Relaxed surfaces of CsAlTa4Te4 (P4/m)

Miller indices refer to the conventional cell with roughly a = 16.2 Å, c = 4.8 Å. A slab's termination, or an adsorbate's site, needn't be the most stable one. Unless it was free, the lattice is the bulk crystal's, which may come from another functional.

A (101) slab (12 Al, 12 Cs, 48 Ta and 48 Te atoms), relaxed in r2SCAN+rVV10 with the first 47 atoms held:
120
Lattice="15.6764 0 0 0 16.4098 0 0 0 30.342" pbc="T T F"
Te 6.599 6.73 12.824
Al 0 2.51 12.861
Al 7.838 10.715 12.862
Te 0.195 14.745 12.883
Te 5.982 14.444 12.976
Te 12.773 5.469 13.215
Te 2.722 5.642 13.161
Ta 15.587 5.093 13.331
Ta 8.544 13.213 13.357
Te 11.366 12.846 13.471
Cs 9.319 4.276 13.584
Ta 5.598 11.748 13.811
Ta 13.347 2.783 14.046
Ta 2.329 2.954 13.993
Ta 10.078 10.399 14.228
Cs 6.357 1.46 14.455
Te 4.31 9.3 14.568
Ta 0.089 0.643 14.708
Ta 7.132 8.933 14.682
Te 2.904 0.268 14.824
Te 12.954 0.094 14.878
Te 9.694 7.703 15.062
Al 0 3.227 15.178
Te 15.481 7.402 15.156
Al 7.838 11.431 15.177
Te 9.077 15.416 15.214
Ta 6.771 13.775 15.722
Ta 1.587 5.244 15.823
Ta 13.94 5.102 15.867
Cs 14.202 13.205 15.899
Ta 9.916 12.81 16.021
Te 4.042 12.974 15.97
Te 3.995 3.772 16.279
Te 11.681 3.399 16.394
Te 11.634 10.607 16.703
Ta 5.761 10.77 16.652
Ta 14.089 1.927 16.85
Ta 1.736 2.069 16.806
Cs 1.474 10.376 16.774
Ta 8.906 9.806 16.951
Al 0 3.944 17.495
Te 6.599 8.164 17.459
Al 7.838 12.149 17.497
Te 0.195 16.179 17.518
Te 5.982 15.878 17.611
Te 12.773 6.903 17.849
Te 2.722 7.076 17.795
Cs 10.553 6.109 6.892
Te 6.909 6.801 7.312
Te 13.201 3.248 7.425
Al 7.893 9.133 8.062
Te 2.435 3.879 8.194
Te 6.063 12.813 8.255
Te 11.364 11.341 8.753
Ta 8.571 11.61 8.839
Te 2.533 15.291 8.838
Ta 15.464 3.763 8.889
Ta 5.586 10.305 9.357
Cs 6.316 16.293 9.518
Ta 2.323 1.507 9.573
Ta 13.314 1.554 9.562
Te 13.253 15.222 9.712
Ta 10.083 9.1 9.766
Ta 7.089 7.422 10.043
Te 4.302 7.883 9.989
Ta 0.249 15.704 10.263
Al 15.658 1.781 10.426
Te 15.411 6.006 10.485
Te 9.665 6.32 10.465
Al 7.805 9.88 10.526
Te 9.066 13.931 10.528
Cs 14.129 11.828 11.046
Ta 6.784 12.282 11.047
Ta 1.534 3.775 11.199
Ta 13.976 3.67 11.323
Te 4.049 11.568 11.346
Ta 9.898 11.336 11.379
Te 4.031 2.287 11.62
Te 11.641 2.017 11.706
Ta 5.768 9.341 12.037
Cs 1.475 8.924 12.088
Te 11.662 9.164 12.129
Ta 14.114 0.547 12.185
Ta 1.697 0.702 12.225
Ta 8.909 8.38 12.344
Ta 15.586 6.54 17.965
Ta 8.551 14.621 17.967
Te 11.443 14.232 18.167
Cs 9.333 5.719 18.3
Ta 5.648 13.13 18.401
Ta 2.333 4.392 18.631
Ta 13.339 4.225 18.688
Ta 10.016 11.81 18.814
Cs 6.336 2.869 19.306
Ta 7.162 10.455 19.264
Ta 0.083 2.083 19.368
Te 4.318 10.787 19.393
Te 12.965 1.533 19.547
Te 2.887 1.712 19.5
Al 15.67 4.666 19.783
Te 15.487 8.803 19.783
Al 7.888 12.974 19.81
Te 9.643 9.16 19.869
Ta 6.606 15.059 20.247
Te 8.873 0.269 20.427
Ta 13.985 6.469 20.409
Ta 1.505 6.623 20.35
Ta 9.951 14.181 20.495
Te 3.92 5.196 20.926
Cs 14.267 14.572 20.924
Te 11.731 4.874 21.015
Ta 5.994 12.273 21.177
Ta 1.648 3.539 21.339
Ta 14.128 3.423 21.373
Ta 8.806 11.372 21.414
Te 0.153 1.306 22.159
Al 15.666 5.447 22.225
Cs 5.72 8.207 22.184
Te 5.108 14.552 22.427
Te 10.764 12.881 22.704

A (101) slab (12 Al, 12 Cs, 48 Ta and 48 Te atoms), relaxed in r2SCAN+rVV10 with the first 47 atoms held:
120
Lattice="15.6764 0 0 0 16.4098 0 0 0 30.342" pbc="T T F"
Te 6.599 6.73 12.824
Al 0 2.51 12.861
Al 7.838 10.715 12.862
Te 0.195 14.745 12.883
Te 5.982 14.444 12.976
Te 12.773 5.469 13.215
Te 2.722 5.642 13.161
Ta 15.587 5.093 13.331
Ta 8.544 13.213 13.357
Te 11.366 12.846 13.471
Cs 9.319 4.276 13.584
Ta 5.598 11.748 13.811
Ta 13.347 2.783 14.046
Ta 2.329 2.954 13.993
Ta 10.078 10.399 14.228
Cs 6.357 1.46 14.455
Te 4.31 9.3 14.568
Ta 0.089 0.643 14.708
Ta 7.132 8.933 14.682
Te 2.904 0.268 14.824
Te 12.954 0.094 14.878
Te 9.694 7.703 15.062
Al 0 3.227 15.178
Te 15.481 7.402 15.156
Al 7.838 11.431 15.177
Te 9.077 15.416 15.214
Ta 6.771 13.775 15.722
Ta 1.587 5.244 15.823
Ta 13.94 5.102 15.867
Cs 14.202 13.205 15.899
Ta 9.916 12.81 16.021
Te 4.042 12.974 15.97
Te 3.995 3.772 16.279
Te 11.681 3.399 16.394
Te 11.634 10.607 16.703
Ta 5.761 10.77 16.652
Ta 14.089 1.927 16.85
Ta 1.736 2.069 16.806
Cs 1.474 10.376 16.774
Ta 8.906 9.806 16.951
Al 0 3.944 17.495
Te 6.599 8.164 17.459
Al 7.838 12.149 17.497
Te 0.195 16.179 17.518
Te 5.982 15.878 17.611
Te 12.773 6.903 17.849
Te 2.722 7.076 17.795
Cs 9.587 5.932 6.792
Te 6.141 7.84 7.247
Te 13.042 3.429 7.613
Al 8.066 9.257 8.066
Te 2.409 3.869 8.187
Te 6.017 12.694 8.212
Te 2.451 15.298 8.726
Te 11.341 11.368 8.834
Ta 15.438 3.792 8.905
Ta 8.539 11.771 8.89
Ta 5.617 10.056 9.229
Cs 6.193 16.166 9.493
Ta 2.296 1.486 9.556
Ta 13.28 1.554 9.589
Te 13.238 15.222 9.702
Ta 10.091 9.022 9.779
Ta 6.994 7.559 10.09
Te 4.189 7.821 10.184
Ta 0.235 15.709 10.253
Al 15.643 1.788 10.421
Te 9.574 6.295 10.395
Te 15.431 6.016 10.513
Al 7.83 9.945 10.524
Te 9.047 13.972 10.594
Cs 14.15 11.83 11.033
Ta 6.77 12.287 11.05
Ta 1.532 3.776 11.196
Te 4.056 11.521 11.228
Ta 13.967 3.672 11.323
Ta 9.918 11.35 11.382
Te 4.019 2.27 11.598
Te 11.627 2.011 11.734
Ta 5.776 9.341 12.037
Te 11.651 9.148 12.129
Ta 14.112 0.551 12.186
Ta 1.689 0.7 12.224
Cs 1.428 8.997 12.165
Ta 8.9 8.364 12.32
Ta 15.585 6.535 17.967
Ta 8.552 14.616 17.969
Te 11.445 14.233 18.173
Cs 9.336 5.714 18.287
Ta 5.648 13.131 18.407
Ta 2.327 4.392 18.632
Ta 13.342 4.224 18.687
Ta 10.015 11.811 18.819
Cs 6.334 2.874 19.297
Ta 7.165 10.461 19.267
Ta 0.082 2.086 19.365
Te 4.313 10.766 19.392
Te 12.964 1.531 19.549
Te 2.887 1.711 19.503
Al 15.669 4.666 19.787
Te 15.486 8.803 19.788
Al 7.884 12.971 19.819
Te 9.642 9.145 19.876
Ta 6.622 15.074 20.235
Ta 1.506 6.625 20.35
Te 8.887 0.272 20.427
Ta 13.982 6.471 20.407
Ta 9.95 14.173 20.501
Te 3.919 5.196 20.93
Cs 14.286 14.573 20.909
Te 11.731 4.876 21.018
Ta 5.949 12.287 21.144
Ta 1.65 3.538 21.34
Ta 14.124 3.42 21.373
Ta 8.858 11.366 21.396
Te 0.151 1.31 22.164
Al 15.665 5.448 22.228
Cs 5.768 8.175 22.158
Te 5.047 14.569 22.364
Te 10.777 12.876 22.713

A (101) slab (20 Al, 20 Cs, 80 Ta and 80 Te atoms), relaxed in r2SCAN+rVV10:
200
Lattice="15.6764 0 0 0 16.4098 0 0 0 39.499" pbc="T T F"
Te 14.56 15.568 6.69
Te 8.869 6.208 7.594
Cs 6.588 0.307 8.529
Ta 13.852 1.141 8.458
Cs 12.813 12.998 8.648
Te 4.354 7.852 8.679
Te 3.138 15.569 8.72
Ta 9.7 8.51 8.833
Ta 0.504 15.832 8.88
Al 0.515 2.02 9.037
Ta 6.964 7.453 9.113
Al 7.6 10.006 9.06
Te 0.098 5.946 9.23
Te 8.975 13.843 9.277
Ta 14.313 3.669 9.954
Te 4.025 11.62 10.137
Ta 6.692 12.358 10.062
Ta 1.882 4.029 10.211
Ta 9.675 11.248 10.163
Te 11.994 1.973 10.285
Te 4.27 2.589 10.536
Cs 1.335 9.107 10.689
Te 11.53 9.144 10.769
Ta 5.651 9.333 10.791
Ta 2.036 0.785 10.875
Ta 14.45 0.576 10.953
Cs 9.55 4.497 11.245
Ta 8.718 8.365 11.228
Te 0.397 14.744 11.436
Al 0.284 2.566 11.6
Te 6.507 6.652 11.718
Al 7.694 10.666 11.67
Te 12.974 5.479 11.818
Te 5.981 14.49 11.779
Ta 0.095 5.158 12.077
Te 2.871 5.819 12.098
Te 11.303 12.716 12.125
Ta 8.493 13.165 12.113
Ta 5.523 11.78 12.596
Ta 13.569 2.829 12.707
Ta 2.536 3.063 12.811
Ta 9.965 10.369 13.012
Cs 6.568 1.62 13.349
Te 4.223 9.338 13.343
Te 13.139 0.138 13.506
Te 3.077 0.332 13.545
Ta 0.282 0.721 13.471
Ta 7.039 8.955 13.56
Al 0.16 3.303 13.934
Te 9.622 7.669 13.851
Te 15.582 7.464 13.952
Al 7.765 11.451 13.971
Te 9.1 15.395 13.978
Cs 14.195 13.197 14.465
Ta 6.752 13.798 14.528
Ta 14.066 5.139 14.584
Ta 1.691 5.309 14.68
Ta 9.878 12.786 14.775
Te 4.006 13.031 14.794
Te 11.793 3.44 14.981
Te 4.121 3.848 15.171
Te 11.595 10.59 15.442
Ta 14.197 1.974 15.544
Ta 5.703 10.79 15.452
Ta 1.847 2.115 15.58
Cs 1.437 10.433 15.606
Ta 8.855 9.814 15.738
Te 0.294 16.209 16.222
Al 0.076 3.977 16.264
Te 6.54 8.18 16.282
Al 7.807 12.156 16.286
Te 5.998 15.905 16.408
Te 12.812 6.909 16.571
Te 2.762 7.132 16.668
Ta 15.636 6.56 16.752
Te 11.373 14.242 16.84
Ta 8.547 14.644 16.757
Cs 9.346 5.648 16.889
Ta 5.581 13.204 17.241
Ta 13.394 4.232 17.382
Ta 2.379 4.416 17.454
Ta 10.06 11.821 17.629
Cs 6.402 2.929 17.969
Te 4.277 10.769 18.015
Ta 0.138 2.1 18.09
Ta 7.1 10.387 18.116
Te 12.998 1.534 18.168
Te 2.947 1.724 18.266
Te 9.661 9.123 18.452
Te 9.103 0.43 18.616
Al 0.023 4.678 18.586
Te 15.489 8.847 18.613
Al 7.828 12.875 18.591
Ta 6.78 15.219 19.149
Cs 14.217 14.637 19.215
Ta 13.942 6.535 19.258
Ta 1.593 6.693 19.302
Ta 9.924 14.23 19.415
Te 4.046 14.435 19.41
Te 11.682 4.811 19.714
Te 3.994 5.228 19.785
Te 11.631 12.014 20.089
Ta 5.752 12.219 20.084
Ta 14.084 3.347 20.197
Ta 1.734 3.504 20.241
Cs 1.459 11.812 20.284
Ta 8.897 11.23 20.35
Te 0.187 1.192 20.886
Al 15.653 5.361 20.913
Te 6.573 9.61 20.883
Al 7.848 13.574 20.908
Te 6.015 0.916 21.047
Te 12.729 8.315 21.233
Te 2.679 8.505 21.331
Ta 15.539 7.939 21.409
Ta 8.576 16.062 21.383
Cs 9.275 7.11 21.53
Te 11.399 15.68 21.484
Ta 5.616 14.627 21.87
Ta 13.297 5.623 22.045
Ta 2.283 5.807 22.117
Ta 10.095 13.244 22.258
Cs 6.331 4.391 22.611
Ta 0.04 3.479 22.747
Ta 7.13 11.805 22.742
Te 4.303 12.207 22.659
Te 12.915 2.907 22.831
Te 2.864 3.13 22.928
Te 9.678 10.544 23.091
Te 9.137 1.859 23.217
Al 15.601 6.062 23.235
Al 7.869 14.293 23.213
Te 15.382 10.24 23.278
Ta 6.822 0.226 23.761
Ta 13.83 7.924 23.919
Cs 14.24 16.015 23.893
Ta 1.48 8.065 23.955
Ta 9.973 15.659 24.047
Te 4.082 15.859 24.057
Te 11.556 6.192 24.328
Te 3.883 6.599 24.518
Te 11.67 13.418 24.705
Ta 5.799 13.663 24.724
Ta 13.985 4.73 24.819
Ta 1.611 4.9 24.915
Ta 8.924 12.651 24.971
Cs 1.482 13.252 25.034
Te 0.095 2.575 25.547
Te 6.577 11.054 25.521
Al 7.911 14.997 25.528
Te 6.055 2.37 25.648
Al 15.517 6.737 25.565
Ta 8.638 1.084 25.94
Ta 15.395 9.318 26.028
Te 12.599 9.707 25.954
Te 2.537 9.902 25.993
Cs 9.108 8.419 26.15
Te 11.454 0.701 26.156
Ta 5.712 16.08 26.487
Ta 13.14 6.976 26.688
Ta 2.108 7.21 26.792
Ta 10.154 14.669 26.903
Te 12.805 4.22 27.401
Ta 15.581 4.881 27.422
Ta 7.183 13.284 27.386
Te 4.374 13.733 27.374
Te 2.702 4.56 27.681
Te 9.695 11.959 27.72
Te 9.169 3.387 27.781
Al 7.982 15.783 27.83
Al 15.393 7.474 27.899
Te 15.279 11.705 28.063
Ta 6.958 1.674 28.271
Cs 6.127 5.542 28.254
Ta 1.227 9.463 28.546
Ta 13.64 9.254 28.625
Ta 10.025 0.707 28.708
Te 4.146 0.895 28.73
Cs 14.342 0.932 28.81
Te 11.407 7.45 28.963
Te 3.683 8.066 29.214
Ta 13.794 6.01 29.289
Ta 6.001 15.201 29.337
Ta 8.984 14.091 29.437
Te 11.651 14.829 29.362
Ta 1.363 6.37 29.545
Te 6.701 12.606 30.222
Te 15.578 4.093 30.269
Al 8.076 0.033 30.439
Ta 8.713 2.586 30.386
Al 15.161 8.019 30.462
Ta 15.172 10.617 30.619
Ta 5.977 1.529 30.666
Te 11.322 2.188 30.82
Te 12.539 10.88 30.779
Cs 2.863 13.451 30.851
Ta 1.824 8.898 31.041
Cs 9.088 9.732 30.97
Te 6.808 3.831 31.905
Te 1.116 10.881 32.809

A (001) slab (12 Al, 12 Cs, 48 Ta and 48 Te atoms), relaxed in r2SCAN+rVV10 with the first 40 atoms held:
120
Lattice="15.6764 0 0 0 15.6764 0 0 0 29.7223" pbc="T T F"
Te 3.995 0.195 13.041
Ta 13.94 1.587 13.041
Ta 1.587 1.736 13.041
Te 15.481 3.995 13.041
Te 9.694 4.31 13.041
Ta 7.132 5.598 13.041
Te 4.31 5.982 13.041
Ta 10.078 7.132 13.041
Ta 5.598 8.544 13.041
Te 11.366 9.694 13.041
Ta 8.544 10.078 13.041
Te 5.982 11.366 13.041
Te 0.195 11.681 13.041
Ta 14.089 13.94 13.041
Ta 1.736 14.089 13.041
Te 11.681 15.481 13.041
Al 0 0 14.254
Al 7.838 7.838 14.253
Ta 2.329 0.089 15.467
Cs 9.319 1.474 15.467
Ta 15.587 2.329 15.467
Te 12.773 2.722 15.467
Te 2.722 2.904 15.467
Te 6.599 4.042 15.467
Ta 8.906 5.761 15.467
Cs 1.474 6.357 15.467
Te 11.634 6.599 15.467
Ta 5.761 6.771 15.467
Ta 9.916 8.906 15.467
Te 4.042 9.077 15.467
Cs 14.202 9.319 15.467
Ta 6.771 9.916 15.467
Te 9.077 11.634 15.467
Te 12.954 12.773 15.467
Te 2.904 12.954 15.467
Ta 0.089 13.347 15.467
Cs 6.357 14.202 15.467
Ta 13.347 15.587 15.467
Al 0 0 16.68
Al 7.838 7.838 16.681
Te 3.779 0.124 7.822
Te 15.553 3.779 7.822
Te 9.612 4.493 7.837
Te 4.493 6.065 7.837
Te 11.183 9.612 7.837
Te 6.065 11.183 7.837
Te 0.124 11.898 7.822
Te 11.898 15.553 7.822
Ta 13.909 1.655 8.475
Ta 1.655 1.768 8.475
Ta 7.128 5.524 8.48
Ta 10.152 7.128 8.48
Ta 5.524 8.549 8.48
Ta 8.549 10.152 8.48
Ta 14.021 13.909 8.475
Ta 1.768 14.021 8.475
Al 0 0 9.194
Al 7.838 7.838 9.201
Cs 9.404 1.49 10.233
Cs 1.49 6.272 10.233
Cs 14.186 9.404 10.233
Cs 6.272 14.186 10.233
Ta 2.29 0.068 10.613
Ta 15.609 2.29 10.613
Ta 8.897 5.8 10.614
Ta 5.8 6.779 10.614
Ta 9.876 8.897 10.614
Ta 6.779 9.876 10.614
Ta 0.068 13.386 10.613
Ta 13.386 15.609 10.613
Te 12.756 2.805 10.683
Te 2.805 2.921 10.683
Te 6.588 3.969 10.681
Te 11.707 6.588 10.681
Te 3.969 9.088 10.681
Te 9.088 11.707 10.681
Te 12.871 12.756 10.683
Te 2.921 12.871 10.683
Al 0 0 11.821
Al 7.838 7.838 11.82
Ta 13.951 1.591 17.904
Ta 1.591 1.725 17.904
Te 9.727 4.34 17.942
Ta 7.158 5.593 17.902
Te 4.34 5.949 17.942
Ta 10.084 7.158 17.902
Ta 5.593 8.518 17.902
Te 11.337 9.727 17.942
Ta 8.518 10.084 17.902
Te 5.949 11.337 17.942
Ta 14.085 13.951 17.904
Ta 1.725 14.085 17.904
Te 3.982 0.176 17.956
Te 15.5 3.982 17.956
Te 0.176 11.695 17.956
Te 11.695 15.5 17.956
Al 0 0 19.068
Al 7.838 7.838 19.069
Ta 8.916 5.864 20.238
Ta 5.864 6.76 20.238
Ta 9.812 8.916 20.238
Ta 6.76 9.812 20.238
Ta 2.235 0.069 20.255
Ta 15.608 2.235 20.255
Te 12.842 2.706 20.342
Te 2.706 2.835 20.342
Te 6.696 4.07 20.333
Te 11.607 6.696 20.333
Te 4.07 8.98 20.333
Te 8.98 11.607 20.333
Te 12.97 12.842 20.342
Te 2.835 12.97 20.342
Ta 0.069 13.441 20.255
Ta 13.441 15.608 20.255
Cs 9.419 1.546 20.482
Cs 1.546 6.258 20.482
Cs 14.131 9.419 20.482
Cs 6.258 14.131 20.482
Al 0 0 21.682
Al 7.838 7.838 21.665
